Relaxed structures from a DFT study of the (116)[1-10] symmetric tilt grain boundary in C11b WSi2

They can include metastable forms and reference structures, such as a clean host or a free molecule. Learned potentials proposed many of the starting structures, and made any amorphous part.

One form of the boundary (44 Si and 22 W atoms), relaxed in r2SCAN:
66
Lattice="4.5419 0 0 0 7.8511 0 0 0 25.1545" pbc="T T T"
W 1.135 0.98 0.736
Si 1.135 6.212 0.747
Si 1.135 3.595 0.766
Si 3.406 0.345 1.874
W 3.406 2.972 1.875
Si 3.406 5.562 1.913
Si 1.135 2.308 2.986
Si 1.135 7.542 3.001
W 1.135 4.928 3.065
Si 3.406 1.658 4.143
Si 3.406 4.286 4.173
W 3.406 6.871 4.202
W 1.135 1.013 5.128
Si 1.135 3.527 5.246
Si 1.135 6.312 5.258
Si 3.406 0.382 6.48
W 3.406 3.012 6.48
Si 3.406 5.591 6.48
Si 1.135 3.527 7.715
Si 1.135 6.312 7.702
W 1.135 1.013 7.833
Si 3.406 1.658 8.818
Si 3.406 4.286 8.788
W 3.406 6.871 8.758
W 1.135 4.928 9.896
Si 1.135 2.308 9.974
Si 1.135 7.542 9.96
Si 3.406 5.562 11.048
Si 3.406 0.345 11.087
W 3.406 2.972 11.086
W 1.135 0.98 12.224
Si 1.135 3.595 12.194
Si 1.135 6.212 12.213
Si 3.406 1.639 13.324
Si 3.406 4.256 13.343
W 3.406 6.871 13.314
Si 1.135 2.289 14.49
W 1.135 4.879 14.452
Si 1.135 7.506 14.451
Si 3.406 0.309 15.578
W 3.406 2.923 15.642
Si 3.406 5.543 15.563
Si 1.135 6.193 16.72
W 1.135 0.98 16.78
Si 1.135 3.565 16.75
W 3.406 6.838 17.705
Si 3.406 1.539 17.835
Si 3.406 4.324 17.823
Si 1.135 2.26 19.058
W 1.135 4.839 19.058
Si 1.135 7.47 19.058
Si 3.406 1.539 20.28
Si 3.406 4.324 20.292
W 3.406 6.838 20.41
W 1.135 0.98 21.335
Si 1.135 3.565 21.365
Si 1.135 6.193 21.395
Si 3.406 0.309 22.537
W 3.406 2.923 22.473
Si 3.406 5.543 22.552
Si 1.135 2.289 23.625
W 1.135 4.879 23.663
Si 1.135 7.506 23.664
Si 3.406 1.639 24.791
Si 3.406 4.256 24.772
W 3.406 6.871 24.801

One form of the boundary (44 Si and 22 W atoms), relaxed in r2SCAN:
66
Lattice="4.5419 0 0 0 7.8511 0 0 0 25.3131" pbc="T T T"
W 1.452 0.007 0.735
Si 1.448 5.243 0.738
Si 1.447 2.616 0.758
W 3.724 1.975 1.917
Si 3.708 4.588 1.892
Si 3.719 7.221 1.879
Si 1.461 1.329 3.006
W 1.43 3.94 2.966
Si 1.433 6.566 2.998
Si 3.749 0.612 4.172
Si 3.704 3.357 4.17
W 3.725 5.899 4.157
W 1.509 0.039 5.231
Si 1.394 5.273 5.215
Si 1.362 2.587 5.265
Si 3.179 6.512 6.628
Si 3.148 1.347 6.678
W 3.033 3.964 6.662
W 0.816 1.973 7.736
Si 0.793 4.537 7.721
Si 0.838 7.283 7.723
W 3.112 0.015 8.927
Si 3.109 2.64 8.895
Si 3.08 5.254 8.887
Si 0.834 0.663 10.001
Si 0.823 3.295 10.014
W 0.818 5.9 9.976
Si 3.095 6.542 11.135
Si 3.094 1.318 11.155
W 3.09 3.933 11.159
W 0.821 1.963 12.275
Si 0.821 4.573 12.269
Si 0.821 7.203 12.281
Si 3.094 2.608 13.395
Si 3.095 5.235 13.415
W 3.09 7.844 13.391
Si 0.823 0.631 14.536
Si 0.834 3.263 14.549
W 0.818 5.876 14.573
W 3.112 3.911 15.623
Si 3.109 1.285 15.655
Si 3.08 6.522 15.663
W 0.816 1.952 16.814
Si 0.838 4.494 16.827
Si 0.793 7.239 16.828
Si 3.148 2.578 17.872
Si 3.179 5.264 17.921
W 3.033 7.812 17.888
Si 1.362 1.339 19.285
W 1.509 3.887 19.319
Si 1.394 6.504 19.334
Si 3.704 0.568 20.379
Si 3.749 3.314 20.378
W 3.725 5.878 20.393
Si 1.461 2.597 21.544
Si 1.433 5.211 21.551
W 1.43 7.836 21.584
W 3.724 1.951 22.633
Si 3.719 4.556 22.671
Si 3.708 7.188 22.658
Si 1.447 1.309 23.792
W 1.452 3.918 23.815
Si 1.448 6.533 23.811
Si 3.721 0.648 24.938
Si 3.721 3.278 24.925
W 3.721 5.888 24.931

The cleaved cell (44 Si and 22 W atoms), relaxed in r2SCAN:
66
Lattice="4.5419 0 0 0 7.8511 0 0 0 38.1545" pbc="T T F"
Si 1.102 2.76 6.633
W 3.373 2.848 7.691
Si 3.373 0.408 7.759
Si 1.102 3.868 8.666
W 1.102 1.028 8.816
Si 1.102 6.297 8.759
Si 3.373 4.365 9.79
Si 3.373 1.721 9.906
W 3.373 6.957 9.939
Si 1.102 2.362 10.984
W 1.102 4.96 11.049
Si 1.102 7.566 11.02
Si 3.373 5.598 12.146
Si 3.373 0.377 12.157
W 3.373 2.999 12.165
W 1.102 1.036 13.306
Si 1.102 3.638 13.271
Si 1.102 6.263 13.295
Si 3.373 1.688 14.397
Si 3.373 4.307 14.422
W 3.373 6.921 14.419
Si 1.102 7.559 15.526
Si 1.102 2.341 15.568
W 1.102 4.927 15.555
Si 3.373 5.592 16.644
Si 3.373 0.366 16.661
W 3.373 2.971 16.735
Si 1.102 3.616 17.837
Si 1.102 6.248 17.803
W 1.102 1.028 17.871
W 3.373 6.896 18.804
Si 3.372 1.594 18.921
Si 3.372 4.379 18.911
Si 1.101 2.318 20.145
W 1.101 4.893 20.143
Si 1.101 7.529 20.146
Si 3.371 1.595 21.366
Si 3.371 4.379 21.381
W 3.371 6.897 21.482
W 1.1 1.026 22.412
Si 1.1 3.615 22.452
Si 1.1 6.247 22.484
W 3.371 2.972 23.55
Si 3.37 0.364 23.628
Si 3.371 5.593 23.648
Si 1.099 2.341 24.721
W 1.1 4.927 24.733
Si 1.1 7.56 24.761
Si 3.371 1.684 25.89
Si 3.371 4.307 25.874
W 3.37 6.919 25.869
W 1.1 1.029 26.97
Si 1.098 3.632 27.001
Si 1.098 6.254 26.995
W 3.373 2.997 28.124
Si 3.37 0.395 28.151
Si 3.37 5.624 28.178
W 1.095 4.948 29.232
Si 1.103 7.567 29.243
Si 1.097 2.362 29.273
Si 3.381 4.396 30.444
W 3.373 6.978 30.357
Si 3.376 1.728 30.503
W 1.104 1 31.352
Si 1.242 3.614 31.513
Si 1.115 6.222 31.521

The cleaved cell (44 Si and 22 W atoms), relaxed in r2SCAN:
66
Lattice="4.5419 0 0 0 7.8511 0 0 0 38.1545" pbc="T T F"
Si 1.132 6.404 6.684
W 1.132 0.958 6.799
Si 3.403 1.72 7.597
Si 3.403 4.213 7.773
W 3.403 6.875 7.791
Si 1.132 2.405 8.78
W 1.132 4.958 8.892
Si 1.132 7.581 8.897
Si 3.403 0.365 9.963
W 3.403 2.963 10.027
Si 3.403 5.569 9.975
Si 1.132 3.595 11.114
Si 1.132 6.211 11.131
W 1.132 0.985 11.155
Si 3.403 1.639 12.246
Si 3.403 4.262 12.265
W 3.403 6.888 12.254
Si 1.132 2.305 13.409
W 1.132 4.89 13.396
Si 1.132 7.526 13.365
Si 3.403 0.326 14.503
Si 3.403 5.558 14.483
W 3.403 2.934 14.583
Si 1.132 6.211 15.647
W 1.132 0.99 15.717
Si 1.132 3.579 15.678
W 3.403 6.86 16.647
Si 3.403 4.343 16.75
Si 3.403 1.557 16.764
Si 1.132 2.283 17.988
W 1.132 4.859 17.988
Si 1.132 7.495 17.986
Si 3.403 1.563 19.207
Si 3.403 4.346 19.22
W 3.403 6.864 19.326
W 1.132 0.996 20.258
Si 1.132 3.584 20.294
Si 1.132 6.214 20.325
W 3.403 2.942 21.398
Si 3.403 0.334 21.467
Si 3.403 5.562 21.485
Si 1.132 2.313 22.562
W 1.132 4.898 22.581
Si 1.132 7.531 22.601
Si 3.403 1.654 23.726
Si 3.403 4.274 23.704
W 3.404 6.892 23.711
W 1.131 1.008 24.825
Si 1.133 6.245 24.832
Si 1.133 3.616 24.86
Si 3.401 0.359 25.964
W 3.405 2.972 25.963
Si 3.401 5.579 25.974
Si 1.133 2.326 27.112
W 1.136 4.94 27.091
Si 1.132 7.558 27.128
Si 3.4 4.318 28.248
W 3.394 6.9 28.184
Si 3.415 1.66 28.261
Si 1.144 3.695 29.322
W 1.146 1.051 29.364
Si 1.148 6.358 29.418
W 3.401 2.974 30.431
Si 3.451 0.19 30.5
Si 3.698 5.582 30.541
Si 1.136 2.794 31.471
